Relaxed structures: Os(0001) on TaN(10−10) (tungsten carbide structure)

The metal film is strained to fit the substrate, and the learned potential PET-MAD placed it. DFT then relaxed the substrate's upper half and the film's two nearest planes, with the rest of the film rigid.

The substrate's slab alone (44 N and 44 Ta atoms), relaxed in r2SCAN+rVV10:
88
Lattice="-8.7895 2.88 0 -5.8596 -8.6401 0 0 0 28.0839" pbc="T T F"
N -11.744 -5.778 5.5
N -8.815 -5.778 5.5
N -5.885 -5.778 5.5
N -11.744 -2.898 5.5
N -8.815 -2.898 5.5
N -5.885 -2.898 5.5
N -2.955 -2.898 5.5
N -8.815 -0.018 5.5
N -5.885 -0.018 5.5
N -2.955 -0.018 5.5
N -0.025 -0.018 5.5
Ta -7.348 -7.217 5.958
Ta -13.208 -4.337 5.958
Ta -10.278 -4.337 5.958
Ta -7.348 -4.337 5.958
Ta -4.418 -4.337 5.958
Ta -10.278 -1.457 5.958
Ta -7.348 -1.457 5.958
Ta -4.418 -1.457 5.958
Ta -1.488 -1.457 5.958
Ta -7.348 1.423 5.958
Ta -4.418 1.423 5.958
Ta -11.719 -5.761 8.303
Ta -8.789 -5.761 8.303
Ta -5.859 -5.761 8.303
Ta -11.719 -2.881 8.303
Ta -8.789 -2.881 8.303
Ta -5.859 -2.881 8.303
Ta -2.93 -2.881 8.303
Ta -8.789 -0.001 8.303
Ta -5.859 -0.001 8.303
Ta -2.93 -0.001 8.303
Ta 0 -0.001 8.303
N -7.324 -7.2 9.175
N -13.184 -4.32 9.175
N -10.254 -4.32 9.175
N -7.324 -4.32 9.175
N -4.395 -4.32 9.175
N -10.254 -1.44 9.175
N -7.324 -1.44 9.175
N -4.395 -1.44 9.175
N -1.465 -1.44 9.175
N -7.324 1.44 9.175
N -4.395 1.44 9.175
Ta -13.184 -5.76 10.866
Ta -10.254 -5.76 10.866
Ta -7.324 -5.76 10.866
Ta -4.395 -5.76 10.866
Ta -10.254 -2.88 10.866
Ta -7.324 -2.88 10.866
Ta -4.395 -2.88 10.866
Ta -10.254 0 10.866
Ta -7.324 0 10.866
Ta -4.395 0 10.866
Ta -1.465 0 10.866
N -8.789 -7.2 11.704
N -5.859 -7.2 11.704
N -11.719 -4.32 11.704
N -8.789 -4.32 11.704
N -5.859 -4.32 11.704
N -2.929 -4.32 11.704
N -8.789 -1.44 11.704
N -5.859 -1.44 11.704
N -2.929 -1.44 11.704
N -8.789 1.44 11.704
N -5.859 1.44 11.704
Ta -11.719 -5.761 13.458
Ta -8.789 -5.761 13.458
Ta -5.859 -5.761 13.458
Ta -11.719 -2.881 13.458
Ta -8.789 -2.881 13.458
Ta -5.859 -2.881 13.458
Ta -2.929 -2.881 13.458
Ta -8.789 -0.001 13.458
Ta -5.859 -0.001 13.458
Ta -2.929 -0.001 13.458
Ta 0 -0.001 13.458
N -7.324 -7.201 14.061
N -13.184 -4.32 14.061
N -10.254 -4.321 14.061
N -7.324 -4.321 14.061
N -4.395 -4.321 14.061
N -10.254 -1.44 14.061
N -7.324 -1.44 14.061
N -4.395 -1.44 14.061
N -1.465 -1.44 14.061
N -7.324 1.44 14.061
N -4.395 1.44 14.061

The strained film alone (56 Os atoms), relaxed in r2SCAN+rVV10:
56
Lattice="-8.7895 2.88 0 -5.8596 -8.6401 0 0 0 28.0839" pbc="T T F"
Os -8.784 -6.995 16.441
Os -6.063 -6.377 16.441
Os -13.178 -5.555 16.441
Os -10.458 -4.937 16.441
Os -7.738 -4.32 16.441
Os -5.017 -3.703 16.441
Os -2.296 -3.086 16.441
Os -12.132 -2.88 16.441
Os -9.412 -2.263 16.441
Os -6.691 -1.646 16.441
Os -3.97 -1.029 16.441
Os -1.25 -0.412 16.441
Os -8.365 0.411 16.441
Os -5.645 1.028 16.441
Os -7.288 -7.465 18.505
Os -11.683 -6.024 18.505
Os -8.962 -5.407 18.505
Os -6.242 -4.79 18.505
Os -3.521 -4.173 18.505
Os -13.357 -3.967 18.505
Os -10.636 -3.35 18.505
Os -7.916 -2.733 18.505
Os -5.195 -2.116 18.505
Os -2.475 -1.499 18.505
Os -9.59 -0.676 18.505
Os -6.869 -0.059 18.505
Os -4.149 0.558 18.505
Os -8.544 1.998 18.505
Os -8.792 -6.993 20.633
Os -6.072 -6.376 20.633
Os -13.187 -5.553 20.633
Os -10.467 -4.936 20.633
Os -7.746 -4.319 20.633
Os -5.026 -3.702 20.633
Os -2.305 -3.085 20.633
Os -12.141 -2.879 20.633
Os -9.42 -2.262 20.633
Os -6.7 -1.645 20.633
Os -3.979 -1.028 20.633
Os -1.259 -0.411 20.633
Os -8.374 0.412 20.633
Os -5.653 1.029 20.633
Os -7.328 -7.473 22.788
Os -11.722 -6.033 22.788
Os -9.002 -5.416 22.788
Os -6.281 -4.799 22.788
Os -3.561 -4.182 22.788
Os -13.396 -3.976 22.788
Os -10.676 -3.359 22.788
Os -7.955 -2.742 22.788
Os -5.235 -2.125 22.788
Os -2.514 -1.508 22.788
Os -9.63 -0.685 22.788
Os -6.909 -0.068 22.788
Os -4.188 0.549 22.788
Os -8.583 1.989 22.788
